Relaxed structures: amorphous Ge26As17Te39Se18

A learned potential made each cell by melting and quenching, and DFT then relaxed it at 0 K.

A cell of the glass, with its volume free (As16Ge25Se17Te37), relaxed in r2SCAN+rVV10:
95
Lattice="14.3998 0 0 0 14.3998 0 0 0 14.3998" pbc="T T T"
As 2.311 6.381 0.024
Ge 8.714 12.28 0.051
As 7.692 2.609 0.167
As 13.951 8.904 0.37
Se 13.428 12.502 0.403
Te 5.832 4.493 0.506
As 11.477 8.659 0.542
Te 5.52 8.915 1.122
Ge 4.368 12.783 1.304
Te 0.024 3.489 1.375
As 8.638 6.343 1.457
Ge 11.765 13.724 1.581
Te 2.481 4.594 2.034
As 11.047 6.666 2.019
Ge 0.582 0.979 2.264
Se 6.548 12.454 2.272
Te 11.451 3.006 2.374
Ge 8.798 2.607 2.487
Ge 11.361 10.104 2.557
Se 10.157 12.167 2.59
Ge 0.121 8.686 2.736
Te 2.656 8.614 3.126
Te 2.625 12.502 3.223
As 12.6 0.819 3.297
Se 4.984 1.501 3.504
Te 8.267 4.903 3.616
Se 13.41 10.604 3.673
Te 13.637 6.388 3.848
Te 9.936 8.313 3.967
Ge 6.531 14.161 3.959
Se 8.68 0.791 4.064
Ge 2.274 6.22 4.332
Te 5.047 5.797 4.361
Ge 3.166 0.321 4.543
Se 1.381 1.859 4.513
Se 5.507 10.667 5.561
Te 9.313 10.791 5.793
Ge 5.916 13.002 6.115
Te 11.483 2.617 6.448
Ge 13.067 6.952 6.357
Te 10.457 6.981 6.572
Ge 4.596 6.399 6.801
Te 12.779 13.067 6.84
As 3.847 14.143 6.848
Te 13.727 9.522 6.876
Te 2.119 12.212 6.942
Te 7.509 3.259 6.982
Te 2.568 8.04 7.09
Ge 11.412 10.895 7.222
Ge 3.888 10.314 7.337
Se 6.628 7.519 7.437
Te 1.095 1.453 7.874
Ge 7.246 10.575 7.931
Se 7.387 13.143 7.92
Te 0.039 5.51 8.046
Ge 13.448 3.065 8.075
Se 4.056 4.531 8.248
Ge 9.76 3.259 8.293
Ge 6.328 4.462 8.921
Se 10.601 5.437 8.999
As 0.476 10.017 9.403
As 12.962 13.458 9.445
Se 4.843 10.399 9.487
As 7.181 6.68 9.614
Ge 10.932 10.972 9.649
Se 10.564 13.317 9.883
Te 4.642 1.207 10.155
Te 8.813 9.54 10.186
Te 9.482 1.969 10.44
As 1.253 2.069 10.49
Te 12.976 2.494 10.578
As 13.177 11.211 10.669
Te 1.327 8.15 10.963
Te 2.828 12.559 10.977
Te 6.526 2.995 11.174
Te 5.104 7.262 11.184
Ge 10.62 5.7 11.459
Se 11.905 7.731 11.568
As 13.936 6.421 11.869
Ge 6.733 10.324 11.911
Te 7.332 13.004 11.89
Te 0.994 14.357 12.042
Ge 4.871 13.853 12.093
Se 8.409 5.935 12.325
Ge 4.948 4.879 12.384
Te 2.359 4.489 12.572
As 11.999 12.927 12.848
Se 10.481 11.116 13.071
Te 11.583 4.123 13.316
Te 10.518 0.482 13.991
Te 4.045 10.709 14.066
Ge 9.151 4.586 14.19
Te 4.341 0.633 14.348
Te 7.989 9.493 14.293
As 14.208 6.504 14.377

A cell of the glass, with its volume free (As18Ge26Se18Te40), relaxed in r2SCAN+rVV10:
102
Lattice="14.6868 0 0 0 14.6868 0 0 0 14.6868" pbc="T T T"
Ge 0.067 6.818 0.232
As 7.808 14.084 0.329
Te 11.814 14.372 0.51
Se 3.744 0.057 0.685
Te 5.84 10.817 0.842
As 0.398 2.141 1.157
Ge 7.186 6.846 1.162
Te 13.23 8.664 1.218
Ge 2.106 3.957 1.289
As 8.6 4.863 1.569
Te 4.682 6.873 1.761
Ge 5.588 1.223 1.897
Te 2.205 10.34 1.928
As 10.339 6.603 1.963
Se 1.204 5.957 2.19
Ge 2.229 0.919 2.272
Ge 0.422 12.271 2.263
Se 8.664 8.35 2.361
Te 8.961 13.367 2.541
Te 10.925 2.544 3.126
Se 14.252 2.728 3.314
Te 3.693 2.943 3.254
Ge 14.647 9.056 3.56
Te 13.114 11.32 3.573
As 7.4 4.489 3.691
Te 8.268 1.993 3.778
Ge 13.212 0.528 3.95
Te 6.596 13.24 3.958
Te 1.276 14.002 4.107
Te 3.785 10.963 4.204
As 10.728 6.721 4.398
Se 12.672 5.254 4.804
As 9.037 5.218 5.378
Se 5.875 7.624 5.499
Se 10.628 13.443 5.48
Te 2.009 6.497 5.609
As 7.738 10.651 5.601
Ge 11.178 3.327 5.738
Se 1.814 10.542 5.82
Te 5.409 0.49 6.063
Te 12.968 8.585 6.088
Se 13.195 1.387 6.363
Ge 7.904 7.062 6.599
Se 5.254 4.165 6.724
Ge 8.86 12.525 6.765
Se 9.129 9.069 6.886
Ge 2.492 8.607 7.04
Te 5.552 11.302 7.018
Ge 13.417 6.078 7.087
Ge 11.371 0.124 7.289
Te 1.608 2.851 7.413
Ge 3.109 4.983 7.436
Ge 4.974 8.793 7.356
Ge 7.498 14.504 7.514
Se 13.855 12.045 7.676
Se 2.652 13.848 7.955
Te 9.351 1.616 8.107
Se 11.075 5.562 8.104
Ge 13.836 9.718 8.264
As 4.138 0.951 8.484
As 6.61 4.093 8.697
Se 9.891 11.744 8.815
Ge 11.966 12.928 8.828
As 7.747 6.317 8.944
As 1.315 8.802 9.213
As 3.404 6.171 9.566
Se 2.933 10.545 9.648
Te 6.084 8.15 9.654
Te 11.808 8.876 9.746
As 0.979 14.093 9.716
Te 6.052 14.15 9.719
Ge 0.926 3.03 9.937
Te 12.981 2.619 10.085
Ge 12.023 5.103 10.213
Te 4.868 4.23 10.618
Te 1.273 5.428 10.86
Ge 1.674 12.07 11.024
As 13.023 7.131 11.313
Te 2.023 1.131 11.404
Te 12.557 12.876 11.392
Te 14.231 10.703 11.594
Se 9.439 13.953 11.596
Te 6.44 11.241 11.735
Te 10.029 4.717 11.995
Te 6.082 1.352 12.055
As 8.768 1.505 12.143
Te 10.611 7.438 12.522
Te 12.288 1.539 12.993
Te 7.44 7.425 13.267
Te 2.608 11.909 13.447
Te 13.915 4.745 13.535
Te 1.879 7.947 13.457
Ge 7.53 9.999 13.722
As 5.231 12.626 13.679
Ge 4.143 6.447 13.778
Ge 9.761 13.161 13.832
Se 3.231 4.083 13.93
Te 10.055 10.613 14.196
Ge 11.482 3.828 14.26
Te 6.446 2.966 14.535
Te 14.568 13.326 14.597
As 8.781 1.659 14.666

A cell of the glass, with its volume free (As16Ge26Se18Te38), relaxed in r2SCAN+rVV10:
98
Lattice="14.5789 0 0 0 14.5789 0 0 0 14.5789" pbc="T T T"
As 3.047 2.8 0.018
Te 10.405 11.293 0.131
Te 2.255 13.308 0.279
Ge 4.152 0.558 0.366
Ge 14.563 7.979 0.602
Te 8.492 9.375 0.675
Se 4.678 8.744 1.245
Te 9.954 6.552 1.369
Ge 11.268 1.55 1.71
Se 12.699 8.839 1.826
Te 1.341 6.169 1.861
Se 5.386 0.189 2.328
Te 1.162 1.39 2.528
Ge 3.942 6.698 2.481
Se 9.43 14.548 2.537
Te 10.67 4.24 2.955
Te 7.956 3.712 3.245
Te 2.417 11.809 3.234
Te 12.497 12.176 3.191
Te 6.202 10.938 3.289
As 13.907 9.991 3.553
Ge 4.585 13.163 4.124
Ge 8.731 1.438 4.211
Te 4.478 3.516 4.197
Ge 1.205 13.901 4.16
Se 10.546 8.447 4.315
Te 12.738 1.346 4.43
As 8.429 11.735 4.451
Ge 2.233 2.376 4.727
Te 3.171 8.042 4.799
As 13.668 6.915 5.117
As 13.552 13.521 5.18
Ge 5.308 9.364 5.273
Te 6.621 0.502 5.545
As 12.549 9.117 5.46
Ge 8.918 9.588 5.629
Se 7.181 7.944 5.667
Te 0.33 3.777 5.849
Se 2.551 0.296 5.908
Ge 10.548 1.403 5.899
Se 12.258 5.617 6.616
Se 0.902 11.204 6.578
As 7.831 12.898 6.603
Ge 4.571 4.762 6.66
Se 7.276 4.317 6.78
As 0.531 7.574 7.037
Te 10.324 13.66 7.07
As 1.756 5.407 7.329
Te 5.277 11.036 7.279
Ge 6.747 2.15 7.753
Te 10.615 2.994 7.91
Te 9.987 10.235 7.944
Ge 2.805 11.135 8.086
Te 4.225 2.506 8.278
As 13.875 11.534 8.323
As 13.242 6.812 8.565
Se 9.441 6.424 8.783
Te 14.357 1.266 9.042
Ge 7.368 5.263 9.024
Te 5.125 6.642 9.142
Se 2.882 13.28 9.113
Ge 8.729 1.371 9.197
As 8.579 8.576 9.409
Ge 0.529 13.367 9.516
Te 0.42 5.152 9.591
Te 2.567 9.149 9.697
Te 6.905 13.926 9.841
Te 14.29 9.671 10.18
Te 8.01 3.395 10.906
Se 10.943 14.564 10.872
Se 11.883 3.782 11.029
Te 8.616 12.134 10.99
Ge 12.747 1.575 11.099
Te 11.594 10.901 11.16
As 10.184 8.693 11.347
As 6.103 9.77 11.38
Ge 5.299 7.431 11.638
As 5.387 2.557 11.732
Se 0.221 12.805 11.789
Te 2.344 2.295 12.026
Te 2.889 7.052 12.579
Ge 8.087 8.962 12.693
Te 7.455 6.418 12.76
Ge 1.199 0.086 12.929
Te 5.795 0.203 12.882
Te 4.502 11.176 12.854
Te 13.434 7.08 13.016
Ge 10.306 0.026 13.184
Ge 13.648 1.209 13.397
Ge 11.459 4.019 13.385
Ge 10.796 6.433 13.413
As 8.593 12.879 13.639
Te 5.341 3.926 14.021
Ge 3.248 9.193 14.032
Te 9.469 2.351 14.089
Se 12.275 14.083 14.46
Se 13.449 3.269 14.558
Se 1.081 10.002 14.556

A cell of the glass, with its volume free (As18Ge26Se18Te40), relaxed in r2SCAN+rVV10:
102
Lattice="14.6681 0 0 0 14.6681 0 0 0 14.6681" pbc="T T T"
Se 10.267 9.353 0.217
Ge 2.16 0.201 0.543
Te 0.793 3.999 0.516
Ge 8.975 11.373 0.645
As 12.854 0.525 0.665
Ge 0.8 11.475 0.865
Se 7.875 2.802 0.963
Ge 2.446 7.974 1.181
Te 6.667 10.416 1.247
Ge 12.338 9.652 1.33
Ge 0.31 1.57 1.468
Te 11.711 4.292 1.543
As 10.911 1.773 1.626
As 8.461 6.652 1.559
Te 3.758 3.165 1.843
Te 3 10.435 1.807
As 6.128 6.005 2.239
Te 3.659 13.753 2.338
Te 10.083 12.922 2.456
Ge 6.201 2.642 2.649
Te 13.066 7.512 2.602
Te 14.315 12.788 2.825
As 9.681 5.008 3.057
Ge 12.091 11.409 3.054
Ge 2.944 7.023 3.453
Te 7.232 0.251 3.59
Te 9.071 9.089 3.554
Se 0.563 1.59 3.883
Ge 10.78 7.117 3.944
Te 5.371 7.958 3.892
Se 6.532 4.524 4.103
Te 11.553 1.286 4.151
Ge 2.486 0.218 4.363
Te 2.301 4.648 4.568
Se 5.26 12.036 4.816
Te 1.277 8.544 4.859
Ge 9.211 0.947 5.274
Ge 14.653 6.082 5.448
Te 12.593 11 5.591
Te 4.128 1.5 5.834
Ge 6.027 14.115 6.001
Te 8.484 9.873 6.132
Te 1.567 12.945 6.12
Se 8.182 2.882 6.186
Se 11.518 7.292 6.238
Ge 3.787 11.312 6.491
Ge 3.164 8.859 6.749
Te 13.183 0.025 7.001
As 10.904 9.544 7.045
Se 11.891 3.928 7.113
Te 1.768 5.351 7.267
Te 9.598 13.868 7.268
As 0.564 1.565 7.573
As 5.455 7.858 7.553
Te 5.096 5.211 7.886
Te 8.653 6.241 7.853
As 2.314 14.523 8.132
Ge 11.941 1.881 8.354
Ge 8.007 2.421 8.506
Se 1.699 9.29 8.576
Ge 10.828 5.244 8.83
Te 4.761 12.016 8.832
Se 6.425 0.637 8.953
As 9.871 0.89 9.272
Te 8.925 10.943 9.414
As 7.249 4.693 9.454
Te 13.151 10.226 9.553
Te 14.1 2.555 9.859
Te 3.331 2.943 9.883
Te 12.549 6.993 9.907
Se 5.108 8.148 9.931
Ge 3.556 9.922 9.913
Te 1.284 13.03 10.052
Te 13.275 13.25 10.559
Ge 5.331 1.529 10.846
Te 1.576 6.185 10.923
Ge 10.967 10.397 10.887
Te 10.34 3.87 11.005
As 14.37 0.687 11.752
Ge 10.749 8.049 11.826
Te 7.036 11.437 11.752
As 12.589 5.089 11.946
As 3.41 4.6 11.952
Te 8.221 7.49 12.075
Se 2.804 10.2 12.14
Te 4.134 14.282 12.052
Se 6.535 2.906 12.298
Se 11.156 12.142 12.503
Ge 2.207 7.944 12.749
As 1.824 2.95 12.944
Se 8.953 0.285 13.105
Te 12.428 1.879 13.132
Ge 8.856 12.611 13.156
Se 11.827 6.699 13.527
Se 1.284 13.104 13.841
Te 8.173 5.394 13.91
As 3.724 1.617 13.985
Ge 6.796 1.056 14.082
Se 3.893 6.992 14.181
As 14.025 9.98 14.223
Te 5.646 12.399 14.184
As 0.421 7.781 14.461

A cell of the glass, with its volume free (As16Ge26Se18Te38), relaxed in r2SCAN+rVV10:
98
Lattice="14.571 0 0 0 14.571 0 0 0 14.571" pbc="T T T"
Te 3.972 7.817 0.074
Te 9.953 10.078 0.145
Ge 1.712 0.062 0.17
Te 5.948 4.001 0.159
Te 12.245 3.545 0.377
Te 12.219 11.609 1.239
As 11.552 14.165 1.364
As 8.49 5.762 1.548
Ge 4.755 5.866 1.588
Se 5.248 0.638 1.673
Ge 2.762 12.253 1.809
Se 1.35 10.336 1.905
Ge 6.545 2.486 2.243
Te 9.188 2.104 2.261
Se 0.517 5.053 2.292
Se 8.024 12.479 2.319
Te 10.648 7.013 2.435
Se 1.662 14.247 2.513
Te 6.677 7.366 2.64
Se 4.732 11.666 2.898
Ge 9.638 14.1 2.96
Ge 2.804 5.191 3.076
Ge 5.922 13.754 3.53
Se 2.767 3.052 4.143
Ge 0.683 10.567 4.197
Se 6.567 3.583 4.375
Ge 14.009 4.514 4.406
Se 3.335 7.09 4.421
Te 9.166 8.308 4.414
Te 13.269 1.986 4.538
Se 14.224 8.406 4.481
Te 11.206 10.315 4.549
Te 13.569 12.481 4.736
As 12.089 5.973 5.095
Se 10.403 4.272 5.184
Ge 4.696 2.663 5.497
Te 9.681 14.197 5.56
Ge 1.387 7.344 5.764
Te 4.596 0.09 5.876
Te 2.604 10.999 5.853
Se 7.581 10.642 6.096
Ge 9.79 11.647 6.263
As 0.783 5.05 6.408
Te 8.814 5.573 6.707
Te 1.778 0.761 6.813
Te 5.259 7.816 7.124
Ge 13.722 1.707 7.185
Ge 0.408 12.484 7.169
As 13.217 5.851 7.379
Se 4.402 3.92 7.53
As 1.91 8.821 7.728
Te 13.921 9.723 7.875
Te 12.489 14.01 8.048
Ge 6.95 9.494 8.14
Te 10.631 8.633 8.35
Te 8.7 3.414 8.521
Te 12.445 3.643 8.486
As 10.849 11.368 8.463
Ge 6.173 3.616 9.154
Te 1.949 6.437 9.259
Ge 2.482 0.363 9.362
Ge 4.359 7.238 9.499
As 8.378 7.988 9.491
As 5.656 11.075 9.487
Te 9.134 13.118 9.675
Te 5 14.484 9.821
Te 1.617 2.708 10.152
Te 1.479 12.725 10.232
Ge 13.581 9.705 10.491
Ge 13.693 14.012 10.543
Te 5.89 5.666 10.825
Ge 7.599 11.429 10.955
As 5.613 2.106 11.059
Te 4.693 9.324 11.137
Te 8.074 1.107 11.236
Se 13.525 6.116 11.193
Te 11.775 1.688 11.415
As 12.012 7.985 11.446
Se 1.198 9.432 11.422
As 9.038 9.439 11.366
Te 12.386 11.806 11.566
Te 9.145 4.954 11.95
Ge 0.46 7.415 12.521
As 1.099 3.199 12.651
Ge 10.33 2.999 13.195
Te 6.504 12.304 13.162
Ge 13.561 2.063 13.251
Te 2.37 5.929 13.389
Te 7.619 8.442 13.367
Ge 14.099 11.166 13.737
Se 14.115 14.378 13.846
As 10.216 14.082 13.851
As 8.594 1.4 14.024
As 9.488 6.665 13.967
Te 13.1 8.485 13.986
Se 2.674 2.146 14.115
Se 2.988 12.753 14.051
Ge 8.664 12.321 14.563

A cell of the glass, with its volume free (As18Ge26Se18Te40), relaxed in r2SCAN+rVV10:
102
Lattice="14.8265 0 0 0 14.8265 0 0 0 14.8265" pbc="T T T"
Ge 4.243 1.868 0.2
Se 4.291 4.258 0.697
As 7.322 7.112 0.669
As 8.627 10.674 0.664
Te 6.235 9.542 0.838
Se 6.642 13.387 0.828
Ge 13.724 12.227 1.03
Te 14.695 5.111 1.317
Te 0.718 10.224 1.333
Te 7.61 2.388 1.367
Te 10.627 14.36 1.362
As 0.697 1.394 1.613
Se 1.318 13.862 1.948
Ge 8.15 14.757 2.077
Te 12.036 4.833 2.16
As 5.102 13.76 2.702
Te 2.94 1.943 2.906
Se 9.028 10.894 3.075
Ge 10.776 12.557 3.206
Te 3.997 11.499 3.335
Se 12.861 11.467 3.262
Te 9.148 3.422 3.439
Te 11.403 7.109 3.593
Te 2.412 4.483 3.815
Se 5.912 6.289 3.889
As 7.19 8.309 4.167
Ge 1.048 13.736 4.373
Te 7.195 14.106 4.434
As 0.12 3.626 4.704
Te 13.719 0.272 4.896
Ge 7.353 4.652 4.9
Ge 5.298 9.848 4.953
As 0.61 11.521 5.444
Te 10.15 13.859 5.431
Se 3.442 8.414 5.493
Te 5.572 2.931 5.622
Te 14.68 6.053 5.773
Te 2.615 0.365 6.035
Ge 10.873 5.967 5.976
Te 10.039 9.568 5.998
Te 12.121 3.617 6.247
Ge 4.07 5.087 6.18
As 0.477 1.897 6.588
As 7.841 8.056 6.596
Ge 10.662 1.481 6.674
As 8.571 5.692 6.771
Se 6.144 11.203 6.764
As 13.717 12.757 6.822
Se 2.414 11.419 6.938
Se 8.4 1.706 7.289
Ge 3.923 8.111 7.814
Te 2.519 3.611 8.009
Ge 0.967 5.698 8.141
Se 11.693 6.747 8.17
Se 11.995 0.341 8.3
Te 5.602 6.211 8.253
Ge 11.14 9.035 8.285
Ge 2.519 13.476 8.264
Te 13.485 10.294 8.433
Ge 5.22 10.065 8.647
Te 9.308 12.773 8.626
Se 0.102 13.617 8.694
Se 1.808 7.837 8.914
Te 5.946 14.346 9.069
Ge 4.085 1.519 9.18
Ge 8.395 0.406 9.332
Se 7.061 9.132 9.892
Te 14.004 5.07 10.002
Te 7.436 4.008 10.081
Ge 12.333 1.698 10.227
Se 10.703 3.414 10.173
As 12.166 11.545 10.343
As 14.658 2.567 10.431
Ge 8.521 10.992 10.357
Te 3.814 11.374 10.415
As 10.607 9.628 10.672
Se 2.68 0.439 10.886
Ge 5.14 3.021 10.882
As 8.919 2.145 11.197
Te 3.295 4.798 11.493
Ge 4.775 14.089 11.636
Ge 13.6 10.77 12.198
Te 11.912 14.813 12.167
Te 14.623 8.305 12.268
Te 7.466 12.183 12.441
As 5.367 10.563 12.533
As 2.433 8.851 12.593
Se 0.504 12.328 12.638
Te 6.005 1.551 12.874
Ge 14.467 2.903 12.902
Te 6.865 6.412 13.035
Te 12.065 6.097 13.2
As 14.554 5.319 13.49
Ge 4.459 5.64 13.613
Te 1.626 1.338 13.89
Te 12.234 2.067 13.945
Ge 1.85 10.831 13.919
Te 4.015 12.271 14.091
Te 11.904 10.618 14.185
Te 2.985 7.508 14.765
Ge 13.218 8.178 14.771
Te 9.605 8.274 14.797
